Relaxed structures from a DFT study of interstitial H in amorphous In-Ga-Zn oxide (In:Ga:Zn = 3:1:2)

They can include metastable forms and reference structures, such as a clean host or a free molecule. Learned potentials proposed many of the starting structures, and made any amorphous part.

A periodic cell (Ga12HIn36O96Zn24, charge +1), relaxed in r2SCAN:
169
Lattice="12.8635 0 0 0 12.8635 0 0 0 12.8635" pbc="T T T"
In 9.883 7.802 0.052
Zn 3.123 5.871 0.157
O 10.114 9.816 0.242
Ga 11.999 9.966 0.154
In 3.694 12.243 0.186
O 6.441 1.427 0.294
O 12.022 8 0.344
Zn 4.161 8.802 0.288
O 6.102 8.835 0.32
In 12.624 4.674 0.38
O 10.894 3.348 0.524
O 4.361 4.102 0.737
O 1.225 6.318 0.752
O 3.002 10.303 0.83
O 3.469 1.29 0.974
O 1.41 3.404 0.991
Zn 8.325 1.347 1.164
O 4.195 7.071 1.244
In 6.918 10.655 1.182
O 7.913 3.446 1.294
In 6.33 6.849 1.263
In 9.566 4.789 1.422
O 8.482 12.071 1.357
O 8.511 6.833 1.494
O 0.125 0.632 1.608
O 5.269 11.894 1.591
H 1.813 3.995 1.661
O 0.017 10.474 1.73
Zn 11.571 2.023 1.752
Zn 1.839 1.584 1.971
O 11.522 5.502 2.039
In 5.459 1.03 2.122
In 12.652 7.335 2.237
Ga 1.772 10.166 2.19
O 9.942 1.112 2.54
Ga 4.439 4.274 2.549
O 7.731 9.446 2.658
O 6.035 5.306 2.833
O 10.664 8.192 2.837
Ga 8.847 7.998 2.947
O 1.735 8.481 2.958
Ga 9.231 12.254 2.982
O 2.918 5.116 3.125
In 3.396 7.177 3.183
O 7.216 1.403 3.345
O 4.881 2.671 3.301
In 12.619 12.163 3.295
In 7.353 3.51 3.362
O 1.794 11.575 3.43
O 12.079 2.924 3.451
O 9.448 4.037 3.495
O 10.737 11.467 3.666
O 2.074 2.108 3.76
O 0.147 6.588 4.149
O 5.134 7.776 4.056
Zn 10.956 9.562 4.127
In 11.419 4.955 4.204
O 8.018 11.844 4.321
In 10.333 2.086 4.407
O 8.012 7.342 4.409
Zn 7.445 9.965 4.509
Zn 1.678 5.315 4.614
Zn 3.712 1.923 4.702
Ga 0.578 2.321 4.755
O 12.445 0.68 4.927
In 6.377 6.184 4.929
Ga 2.609 11.571 5.082
O 3.994 12.793 5.065
Zn 7.433 0.618 5.157
O 6.696 4.107 5.223
In 1.134 8.277 5.226
O 12.563 9.74 5.186
O 9.349 9.661 5.288
O 0.417 4.18 5.396
O 2.724 6.855 5.355
O 10.402 6.221 5.588
O 2.804 9.764 5.564
O 9.341 0.874 5.764
Zn 9.557 11.64 5.763
In 4.518 8.589 5.927
O 10.712 3.453 5.965
O 6.249 9.699 5.969
In 8.989 7.855 6.242
O 4.289 2.452 6.507
O 1.235 2.004 6.603
O 7.896 6.083 6.74
O 5.235 6.694 6.694
O 1.764 11.936 6.71
Zn 11.727 6.75 6.815
O 6.56 0.871 6.951
In 6.301 3.114 6.957
Zn 11.853 9.852 6.988
In 0.029 0.187 7.123
In 4.47 0.233 7.07
In 9.469 4.789 7.082
O 0.59 7.384 7.129
Zn 3.278 6.359 7.23
O 11.172 11.679 7.163
In 12.46 3.563 7.268
Zn 9.841 1.714 7.522
O 10.645 8.373 7.529
O 8.4 11.465 7.463
O 8.413 3.077 7.754
In 2.687 2.855 7.904
O 3.396 8.382 7.915
In 6.76 10.164 7.889
In 2.423 10.319 7.916
O 4.489 11.152 7.878
O 11.726 1.717 8.001
O 11.382 5.214 8.026
In 6.63 6.472 8.318
O 7.816 8.4 8.255
O 3.192 4.857 8.407
Ga 7.495 0.186 8.53
O 0.376 9.808 8.521
Ga 9.921 11.694 8.556
O 6.166 4.294 8.68
O 3.514 1.054 8.783
O 0.908 3.556 8.929
Ga 0.265 7.977 8.858
O 9.287 0.497 9.03
O 6.586 11.638 9.338
O 9.075 6.049 9.376
In 9.69 8.355 9.443
O 0.318 12.687 9.39
Zn 7.58 3.14 9.552
O 6.774 1.35 9.839
O 1.605 7.135 9.82
Ga 4.775 11.202 9.849
Zn 1.615 5.096 9.924
O 5.33 6.57 9.926
O 10.332 10.513 9.894
In 12.746 1.983 9.987
Zn 4.577 4.739 9.971
O 11.666 7.544 9.988
In 3.792 7.956 9.958
O 2.844 10.959 9.956
O 10.996 3.341 10.109
In 11.081 5.424 10.144
Zn 12.393 10.943 10.097
Zn 2.155 0.052 10.174
Zn 4.846 1.421 10.154
O 5.325 9.453 10.197
O 1.918 1.874 10.933
O 4.89 3.078 11.094
In 8.109 5.854 11.206
O 8.482 8.089 11.246
O 4.77 12.525 11.24
O 8.158 3.65 11.29
O 2.947 4.96 11.35
O 0 5.36 11.306
Zn 6.896 9.281 11.327
O 0.251 9.597 11.479
Zn 6.899 0.192 11.591
In 10.031 2.432 11.625
Zn 2.052 10.249 11.648
In 0.696 7.427 11.776
O 2.858 8.363 11.784
O 12.062 1.504 11.882
O 7.452 11.107 11.965
O 8.943 0.783 12.13
In 9.517 11.614 12.232
O 11.669 11.689 12.213
O 1.71 12.213 12.18
In 3.066 2.963 12.256
O 9.995 5.8 12.25
O 6.534 5.634 12.468
Ga 0.075 0.1 12.628
In 6.36 3.512 12.619

A periodic cell (Ga12HIn36O96Zn24, charge +1), relaxed in HSE06:
169
Lattice="12.8635 0 0 0 12.8635 0 0 0 12.8635" pbc="T T T"
In 9.87 7.814 0.076
Zn 3.103 5.88 0.154
Ga 11.993 9.969 0.162
In 3.686 12.252 0.181
O 6.449 1.456 0.296
O 12.009 8.003 0.346
Zn 4.155 8.803 0.292
O 6.102 8.841 0.339
O 10.111 9.818 0.258
In 12.617 4.684 0.369
O 10.904 3.351 0.526
O 4.37 4.098 0.727
O 1.201 6.329 0.731
O 3.01 10.317 0.84
O 3.463 1.294 0.957
O 1.407 3.427 0.978
Zn 8.319 1.378 1.193
In 6.323 6.838 1.238
O 4.197 7.068 1.246
In 6.897 10.661 1.203
O 7.909 3.483 1.296
In 9.574 4.795 1.426
O 8.462 12.073 1.395
O 8.485 6.848 1.504
O 0.127 0.635 1.605
H 1.808 4.018 1.642
O 5.271 11.926 1.579
O 0.029 10.471 1.726
Zn 11.573 2.024 1.76
Zn 1.839 1.611 1.962
O 11.527 5.489 2.041
In 5.455 1.057 2.1
In 12.639 7.327 2.228
Ga 1.776 10.158 2.195
O 9.939 1.115 2.549
Ga 4.438 4.276 2.535
O 7.71 9.461 2.675
O 6.026 5.312 2.829
O 10.639 8.184 2.828
Ga 8.82 8.009 2.955
O 1.745 8.47 2.952
Ga 9.244 12.259 3
O 2.924 5.126 3.108
In 3.397 7.175 3.185
O 7.204 1.436 3.34
O 4.858 2.669 3.285
In 12.632 12.171 3.285
In 7.351 3.536 3.358
O 1.783 11.55 3.448
O 12.068 2.919 3.462
O 9.444 4.036 3.492
O 10.757 11.466 3.645
O 2.065 2.11 3.759
O 0.148 6.581 4.125
O 5.113 7.772 4.076
Zn 10.953 9.557 4.117
In 11.435 4.949 4.199
O 8.035 11.856 4.333
In 10.315 2.108 4.396
O 8 7.341 4.421
Zn 7.444 9.981 4.53
Zn 1.674 5.308 4.596
Zn 3.706 1.911 4.7
Ga 0.573 2.311 4.756
O 12.471 0.664 4.922
In 6.366 6.196 4.924
Ga 2.593 11.556 5.101
O 3.966 12.787 5.098
Zn 7.446 0.634 5.152
O 6.694 4.126 5.218
In 1.137 8.252 5.228
O 12.55 9.679 5.193
O 9.343 9.647 5.284
O 0.415 4.17 5.394
O 2.717 6.838 5.354
O 10.408 6.198 5.571
O 2.801 9.749 5.572
O 9.352 0.886 5.746
Zn 9.569 11.637 5.763
In 4.514 8.597 5.934
O 10.72 3.442 5.957
O 6.228 9.715 5.984
In 9.004 7.838 6.232
O 4.297 2.458 6.503
O 1.233 2.002 6.605
O 5.245 6.707 6.688
O 1.725 11.902 6.712
O 7.919 6.085 6.763
Zn 11.712 6.733 6.831
In 6.297 3.127 6.947
O 6.561 0.882 6.954
In 9.471 4.769 7.04
Zn 11.856 9.837 6.994
In 0.025 0.185 7.119
In 4.484 0.242 7.077
O 0.585 7.357 7.123
Zn 3.29 6.361 7.233
O 11.177 11.672 7.15
In 12.464 3.549 7.262
Zn 9.843 1.708 7.516
O 10.635 8.349 7.519
O 8.404 11.463 7.454
O 8.413 3.079 7.738
In 2.686 2.848 7.892
O 3.401 8.391 7.927
In 6.792 10.158 7.882
In 2.429 10.325 7.925
O 4.469 11.176 7.89
O 11.734 1.714 7.998
O 11.363 5.179 8.011
In 6.626 6.478 8.308
O 7.815 8.394 8.264
O 3.19 4.838 8.392
Ga 7.494 0.18 8.528
O 0.397 9.784 8.51
Ga 9.924 11.682 8.542
O 6.178 4.299 8.663
O 3.528 1.073 8.772
Ga 0.29 7.958 8.845
O 0.906 3.545 8.921
O 9.286 0.48 9.011
O 6.585 11.622 9.316
O 9.112 6.067 9.421
In 9.702 8.335 9.441
O 0.314 12.686 9.387
Zn 7.58 3.138 9.545
O 6.784 1.337 9.846
O 1.612 7.13 9.831
O 10.372 10.467 9.821
Ga 4.775 11.199 9.847
Zn 1.619 5.087 9.925
O 5.307 6.576 9.886
In 12.753 1.977 9.983
Zn 4.575 4.741 9.954
O 11.686 7.525 9.961
In 3.799 7.974 9.965
O 2.842 10.957 9.96
O 11.01 3.338 10.129
In 11.092 5.413 10.118
Zn 12.391 10.914 10.065
Zn 2.148 0.049 10.177
Zn 4.853 1.419 10.158
O 5.319 9.462 10.236
O 1.926 1.873 10.936
O 4.9 3.085 11.089
In 8.148 5.853 11.228
O 4.764 12.522 11.239
O 8.169 3.654 11.283
O 12.845 5.366 11.305
O 8.502 8.095 11.256
Zn 6.911 9.295 11.349
O 2.943 4.947 11.353
O 0.239 9.601 11.487
Zn 6.909 0.203 11.607
In 10.048 2.438 11.637
Zn 2.045 10.244 11.651
In 0.667 7.431 11.762
O 2.857 8.363 11.781
O 12.067 1.493 11.867
O 7.467 11.126 11.998
O 8.963 0.805 12.174
In 3.077 2.967 12.242
O 1.705 12.21 12.187
O 9.994 5.81 12.302
In 9.509 11.646 12.346
O 11.642 11.695 12.254
O 6.546 5.641 12.445
Ga 0.069 0.094 12.626
In 6.369 3.527 12.604

A periodic cell (Ga12HIn36O96Zn24, charge -1), relaxed in r2SCAN:
169
Lattice="12.8635 0 0 0 12.8635 0 0 0 12.8635" pbc="T T T"
In 9.912 7.724 0.038
Ga 12.014 9.929 0.14
O 10.131 9.755 0.179
In 3.716 12.225 0.238
O 6.623 1.494 0.253
Zn 3.158 5.73 0.254
O 12.036 7.967 0.347
H 11.903 3.274 0.39
Zn 4.182 8.798 0.37
O 6.128 8.772 0.351
In 0.13 4.639 0.471
O 9.801 2.571 0.71
O 4.488 4.137 0.748
O 1.748 3.432 0.848
O 1.308 6.403 0.804
O 3.02 10.316 0.946
Zn 8.468 1.159 0.953
O 3.589 1.276 0.981
In 6.344 6.621 1.176
O 4.212 7.045 1.239
In 6.995 10.624 1.151
In 9.599 4.63 1.325
O 8.607 12.071 1.302
O 7.554 4.176 1.358
O 8.49 6.895 1.427
O 0.196 0.711 1.532
O 5.392 11.92 1.54
Zn 11.543 2.098 1.626
O 12.848 10.513 1.692
Zn 1.879 1.83 1.899
In 5.57 1.08 2.034
O 11.49 5.433 1.986
In 12.62 7.298 2.244
Ga 1.707 10.195 2.247
Ga 4.391 4.255 2.564
O 10.432 0.759 2.727
O 7.867 9.564 2.692
Ga 8.817 7.998 2.897
O 10.653 8.127 2.856
O 5.854 5.439 2.957
O 1.717 8.491 2.994
Ga 9.323 12.103 2.962
O 7.359 1.471 3.236
O 2.956 5.164 3.198
In 3.44 7.206 3.185
In 12.462 12.335 3.199
O 4.937 2.662 3.295
In 7.339 3.584 3.341
O 12.116 2.946 3.402
O 9.479 3.905 3.448
O 1.633 11.597 3.48
O 2.091 2.07 3.765
O 10.771 11.297 3.777
O 0.121 6.556 4.142
O 5.102 7.947 4.091
In 11.396 4.925 4.161
Zn 10.975 9.432 4.196
O 8.043 11.854 4.285
In 10.399 2.04 4.391
O 8.005 7.334 4.375
Zn 7.456 9.983 4.548
Zn 1.67 5.305 4.593
Zn 3.741 1.897 4.666
Ga 0.596 2.34 4.737
In 6.319 6.253 4.908
O 12.44 0.727 4.97
Zn 7.497 0.664 5.056
Ga 2.523 11.608 5.076
O 3.961 12.772 5.053
O 6.704 4.156 5.21
In 1.153 8.245 5.242
O 9.336 9.638 5.339
O 12.538 9.617 5.285
O 0.407 4.181 5.391
O 2.718 6.853 5.365
O 10.413 6.186 5.598
O 2.765 9.809 5.588
Zn 9.593 11.629 5.739
O 9.364 0.855 5.755
O 10.703 3.417 5.996
In 4.506 8.68 5.961
O 6.28 9.721 6.026
In 8.991 7.823 6.224
O 4.296 2.454 6.483
O 1.247 2.028 6.612
O 7.9 6.084 6.739
O 5.217 6.743 6.671
O 1.748 11.968 6.734
O 6.574 0.876 6.843
Zn 11.753 6.728 6.813
In 6.302 3.126 6.914
In 4.491 0.236 7.035
In 0.02 0.211 7.128
In 9.491 4.806 7.136
Zn 11.842 9.836 7.05
Zn 3.263 6.382 7.226
O 0.613 7.343 7.174
O 11.182 11.67 7.18
In 12.483 3.563 7.266
Zn 9.865 1.766 7.454
O 10.645 8.335 7.537
O 8.399 11.464 7.455
O 8.398 3.097 7.726
In 2.7 2.862 7.903
O 3.38 8.424 7.903
In 2.409 10.349 7.912
O 4.509 11.172 7.877
O 11.738 1.732 8.028
In 6.782 10.149 7.963
O 11.423 5.204 8.053
In 6.598 6.487 8.277
O 7.827 8.376 8.275
Ga 7.499 0.218 8.433
O 3.19 4.867 8.386
Ga 9.913 11.732 8.54
O 6.139 4.325 8.639
O 0.372 9.804 8.557
O 3.523 1.042 8.747
O 9.286 0.552 8.941
O 0.918 3.578 8.942
Ga 0.279 7.969 8.887
O 9.15 5.999 9.345
In 9.695 8.283 9.43
O 6.617 11.698 9.351
O 0.328 12.672 9.372
Zn 7.527 3.162 9.502
O 6.721 1.391 9.688
O 5.269 6.615 9.828
O 1.656 7.177 9.837
Ga 4.798 11.218 9.837
Zn 1.647 5.115 9.937
O 10.278 10.551 9.909
O 2.871 10.966 9.947
In 12.766 1.996 10.002
Zn 4.579 4.779 9.983
O 11.672 7.535 10
In 3.781 8.011 9.952
Zn 2.162 0.042 10.148
Zn 4.835 1.411 10.13
O 5.392 9.459 10.095
Zn 12.422 10.964 10.131
O 11.009 3.332 10.162
In 11.163 5.396 10.202
O 1.927 1.848 10.875
O 4.888 3.064 11.068
O 8.136 3.609 11.239
In 8.15 5.799 11.151
O 8.518 8.025 11.224
O 3.009 5.002 11.334
O 0.095 5.412 11.337
O 4.812 12.517 11.255
Zn 6.864 9.152 11.359
Zn 6.903 0.086 11.464
In 9.929 2.25 11.48
O 0.293 9.555 11.481
Zn 2.069 10.279 11.667
O 8.857 0.512 11.76
O 11.961 1.389 11.805
In 0.783 7.438 11.815
O 2.917 8.465 11.794
O 7.446 10.966 11.948
In 9.545 11.433 11.971
O 11.722 11.626 12.137
In 3.092 2.95 12.224
O 6.415 5.7 12.187
O 10.001 5.699 12.236
O 1.744 12.209 12.172
Ga 0.082 0.084 12.619
In 6.366 3.554 12.575

A periodic cell (Ga12HIn36O96Zn24, charge -1), relaxed in HSE06:
169
Lattice="12.8635 0 0 0 12.8635 0 0 0 12.8635" pbc="T T T"
In 9.9 7.736 0.06
Ga 12.016 9.929 0.143
O 10.139 9.761 0.168
In 3.722 12.234 0.232
O 6.636 1.508 0.252
Zn 3.153 5.729 0.258
H 11.877 3.31 0.366
In 0.132 4.638 0.446
O 12.026 7.966 0.353
Zn 4.167 8.81 0.373
O 6.117 8.8 0.352
O 9.825 2.566 0.717
O 4.491 4.14 0.743
O 1.739 3.429 0.823
O 1.288 6.399 0.788
Zn 8.48 1.157 0.947
O 3.595 1.276 0.971
O 3.025 10.337 0.955
In 6.332 6.665 1.166
O 4.208 7.057 1.244
In 6.995 10.643 1.153
In 9.61 4.612 1.331
O 8.606 12.073 1.319
O 7.58 4.141 1.365
O 8.459 6.928 1.427
O 0.2 0.702 1.537
O 5.401 11.946 1.525
Zn 11.561 2.093 1.637
O 12.859 10.517 1.683
Zn 1.89 1.842 1.897
In 5.576 1.1 2.018
O 11.485 5.418 1.995
In 12.594 7.277 2.233
Ga 1.708 10.194 2.25
Ga 4.417 4.27 2.556
O 10.435 0.76 2.741
O 7.822 9.56 2.695
O 10.629 8.126 2.842
O 5.877 5.452 2.934
Ga 8.792 8.008 2.905
O 1.724 8.491 2.994
Ga 9.336 12.107 2.968
O 2.981 5.174 3.197
In 3.427 7.212 3.183
In 12.471 12.34 3.205
O 7.337 1.483 3.252
O 4.926 2.664 3.277
In 7.357 3.586 3.345
O 12.117 2.946 3.411
O 9.486 3.895 3.457
O 1.62 11.579 3.498
O 2.086 2.082 3.766
O 10.787 11.298 3.768
O 0.123 6.547 4.117
O 5.075 7.934 4.106
In 11.405 4.916 4.158
Zn 10.971 9.43 4.184
O 8.064 11.853 4.292
In 10.409 2.038 4.39
O 7.993 7.331 4.386
Zn 1.668 5.299 4.575
Zn 7.451 9.993 4.559
Zn 3.741 1.893 4.658
Ga 0.597 2.337 4.744
In 6.305 6.26 4.889
O 12.45 0.726 4.969
Zn 7.511 0.662 5.057
Ga 2.507 11.594 5.094
O 3.93 12.772 5.082
O 6.7 4.173 5.2
In 1.148 8.224 5.243
O 9.327 9.618 5.329
O 12.522 9.565 5.291
O 0.41 4.174 5.398
O 2.704 6.841 5.372
O 10.421 6.169 5.587
O 2.76 9.796 5.597
O 9.376 0.858 5.745
Zn 9.603 11.62 5.737
O 10.714 3.402 5.992
In 4.498 8.681 5.966
O 6.256 9.733 6.036
In 9.001 7.805 6.213
O 4.303 2.462 6.477
O 1.246 2.023 6.618
O 5.229 6.749 6.66
O 1.699 11.931 6.733
O 6.57 0.888 6.848
O 7.926 6.084 6.766
Zn 11.729 6.719 6.844
In 6.298 3.143 6.901
In 4.498 0.248 7.039
In 0.014 0.214 7.134
In 9.492 4.781 7.092
Zn 11.848 9.824 7.057
Zn 3.279 6.379 7.226
O 0.593 7.343 7.176
O 11.184 11.662 7.184
In 12.483 3.555 7.266
Zn 9.864 1.761 7.45
O 8.402 11.452 7.446
O 10.619 8.329 7.54
O 8.393 3.1 7.711
In 2.698 2.858 7.894
O 3.385 8.43 7.911
In 2.408 10.351 7.918
O 4.477 11.196 7.877
O 11.742 1.733 8.032
O 11.393 5.173 8.047
In 6.805 10.141 7.952
In 6.592 6.483 8.269
O 7.813 8.368 8.289
Ga 7.489 0.216 8.428
O 3.19 4.849 8.374
Ga 9.907 11.727 8.532
O 6.146 4.323 8.624
O 0.377 9.797 8.563
O 3.539 1.066 8.736
O 9.272 0.541 8.919
O 0.916 3.573 8.933
Ga 0.29 7.966 8.89
O 6.606 11.686 9.315
O 9.167 6.009 9.397
In 9.685 8.246 9.431
O 0.328 12.682 9.374
Zn 7.525 3.156 9.501
O 6.73 1.375 9.706
O 5.255 6.614 9.803
O 1.658 7.179 9.845
Ga 4.793 11.216 9.825
Zn 1.648 5.113 9.937
O 10.276 10.566 9.908
O 2.866 10.966 9.944
In 12.779 1.996 10.005
Zn 4.573 4.777 9.976
O 11.671 7.524 9.975
In 3.788 8.02 9.955
Zn 4.839 1.414 10.139
O 5.385 9.465 10.106
Zn 12.411 10.963 10.129
Zn 2.159 0.042 10.152
O 11.027 3.331 10.191
In 11.16 5.391 10.193
O 1.943 1.856 10.866
O 4.899 3.07 11.078
O 8.141 3.612 11.238
In 8.173 5.797 11.187
O 8.528 8.034 11.234
O 4.807 12.511 11.246
O 3.004 4.992 11.336
O 0.083 5.426 11.328
Zn 6.869 9.171 11.366
Zn 6.922 0.104 11.47
In 9.953 2.257 11.502
O 0.29 9.543 11.491
Zn 2.064 10.278 11.66
O 8.893 0.514 11.765
O 11.986 1.391 11.806
In 0.77 7.438 11.812
O 2.919 8.468 11.786
O 7.462 10.986 11.956
In 9.557 11.431 11.961
O 11.731 11.624 12.134
In 3.097 2.956 12.216
O 6.439 5.708 12.207
O 1.752 12.211 12.175
O 9.999 5.709 12.275
Ga 0.089 0.078 12.622
In 6.374 3.568 12.581

A periodic cell (Ga12HIn36O96Zn24, charge +1), relaxed in r2SCAN:
169
Lattice="12.8635 0 0 0 12.8635 0 0 0 12.8635" pbc="T T T"
Zn 3.338 5.856 0.042
In 9.935 7.753 0.059
O 10.165 9.748 0.23
Ga 12.033 9.966 0.173
In 3.681 12.264 0.204
O 6.447 1.408 0.314
Zn 4.162 8.793 0.255
O 6.103 8.814 0.342
In 12.681 4.51 0.422
O 12.16 7.954 0.356
O 10.861 3.285 0.536
O 1.342 3.183 0.689
O 4.364 4.121 0.716
O 2.988 10.289 0.782
O 3.493 1.292 1.008
O 1.329 6.074 1.096
Zn 8.315 1.345 1.174
O 4.205 7.072 1.241
In 6.902 10.642 1.201
O 7.881 3.453 1.305
In 6.351 6.831 1.263
In 9.571 4.745 1.429
O 8.492 12.032 1.376
O 8.53 6.802 1.492
O 0.116 0.611 1.638
O 5.258 11.873 1.607
Zn 11.563 1.974 1.77
H 1.781 5.57 1.815
O 0.034 10.426 1.761
Zn 1.81 1.794 1.937
O 11.526 5.458 2.039
In 5.426 1.024 2.134
Ga 1.797 10.142 2.188
In 12.611 7.314 2.29
O 9.902 1.114 2.548
Ga 4.393 4.28 2.527
O 7.748 9.428 2.659
O 6.005 5.319 2.843
O 10.664 8.193 2.81
Ga 8.847 7.973 2.939
O 1.771 8.462 2.964
Ga 9.243 12.247 2.994
O 2.916 5.173 3.146
In 3.461 7.209 3.211
O 4.884 2.706 3.303
In 12.66 12.154 3.307
O 7.182 1.386 3.366
In 7.299 3.499 3.362
O 1.829 11.54 3.429
O 12.059 2.886 3.474
O 9.421 4.017 3.508
O 10.76 11.472 3.662
O 2.081 2.087 3.778
O 5.186 7.809 4.077
Zn 10.962 9.569 4.105
In 11.419 4.922 4.209
O 0.143 6.588 4.182
O 8.039 11.83 4.336
In 10.275 2.113 4.405
O 8.037 7.326 4.416
Zn 7.473 9.949 4.506
Zn 3.723 1.933 4.711
Zn 1.686 5.328 4.658
Ga 0.583 2.298 4.765
In 6.397 6.177 4.935
O 12.494 0.641 4.954
O 4.038 12.786 5.05
Ga 2.645 11.573 5.073
Zn 7.429 0.6 5.167
O 6.712 4.106 5.242
In 1.166 8.294 5.21
O 12.572 9.736 5.167
O 9.379 9.65 5.301
O 0.414 4.169 5.385
O 2.755 6.863 5.362
O 10.399 6.198 5.582
O 2.833 9.764 5.57
O 9.343 0.873 5.77
Zn 9.58 11.644 5.765
O 10.707 3.449 5.985
In 4.545 8.594 5.953
O 6.276 9.702 5.964
In 9.016 7.841 6.246
O 4.3 2.443 6.517
O 1.24 2.009 6.629
O 5.256 6.688 6.696
O 1.818 11.946 6.71
O 7.915 6.084 6.763
Zn 11.747 6.717 6.774
O 6.579 0.852 6.972
In 6.304 3.101 6.968
Zn 11.841 9.848 6.958
In 0.051 0.174 7.119
In 4.498 0.204 7.059
In 9.48 4.786 7.128
O 0.607 7.35 7.074
Zn 3.307 6.34 7.227
O 11.181 11.675 7.159
In 12.466 3.558 7.265
Zn 9.851 1.705 7.526
O 10.678 8.345 7.541
O 8.423 11.474 7.469
O 8.421 3.065 7.773
O 3.423 8.376 7.92
In 6.798 10.174 7.871
In 2.452 10.317 7.91
O 4.531 11.118 7.9
O 11.737 1.71 8.01
In 2.695 2.811 7.953
O 11.404 5.222 8.041
In 6.635 6.474 8.327
O 7.825 8.402 8.273
O 3.216 4.829 8.39
O 0.398 9.792 8.472
Ga 7.503 0.168 8.56
Ga 9.943 11.695 8.566
O 6.186 4.29 8.693
O 3.562 0.999 8.759
Ga 0.27 7.966 8.773
O 0.896 3.597 8.923
O 9.3 0.493 9.048
O 9.123 6.049 9.392
O 6.618 11.59 9.371
O 0.325 12.646 9.354
In 9.704 8.342 9.452
Zn 7.58 3.112 9.565
O 1.616 7.13 9.739
O 6.769 1.326 9.86
Zn 1.635 5.111 9.887
O 5.321 6.567 9.92
O 10.37 10.488 9.874
Ga 4.793 11.177 9.878
In 12.775 1.972 9.969
Zn 4.593 4.714 9.952
O 11.727 7.546 9.997
In 3.776 7.941 9.97
O 2.849 10.928 9.966
Zn 12.409 10.928 10.046
Zn 2.158 0.014 10.147
O 11.038 3.357 10.144
Zn 4.831 1.397 10.18
In 11.131 5.421 10.178
O 5.263 9.439 10.349
O 1.981 1.876 10.745
O 4.857 3.059 11.108
In 8.127 5.829 11.208
O 8.162 3.632 11.299
O 2.967 4.986 11.294
O 8.505 8.067 11.259
O 4.779 12.506 11.257
O 0.046 5.433 11.419
Zn 6.917 9.255 11.354
O 0.243 9.645 11.46
Zn 6.906 0.169 11.616
In 10.042 2.39 11.611
In 0.642 7.489 11.635
Zn 2.058 10.26 11.671
O 12.051 1.454 11.826
O 2.78 8.268 11.815
O 7.473 11.079 11.991
O 8.937 0.761 12.147
In 2.979 2.959 12.235
O 10.016 5.777 12.248
O 1.708 12.245 12.17
In 9.526 11.593 12.299
O 11.653 11.693 12.311
O 6.527 5.627 12.452
In 6.34 3.491 12.616
Ga 0.072 0.112 12.664
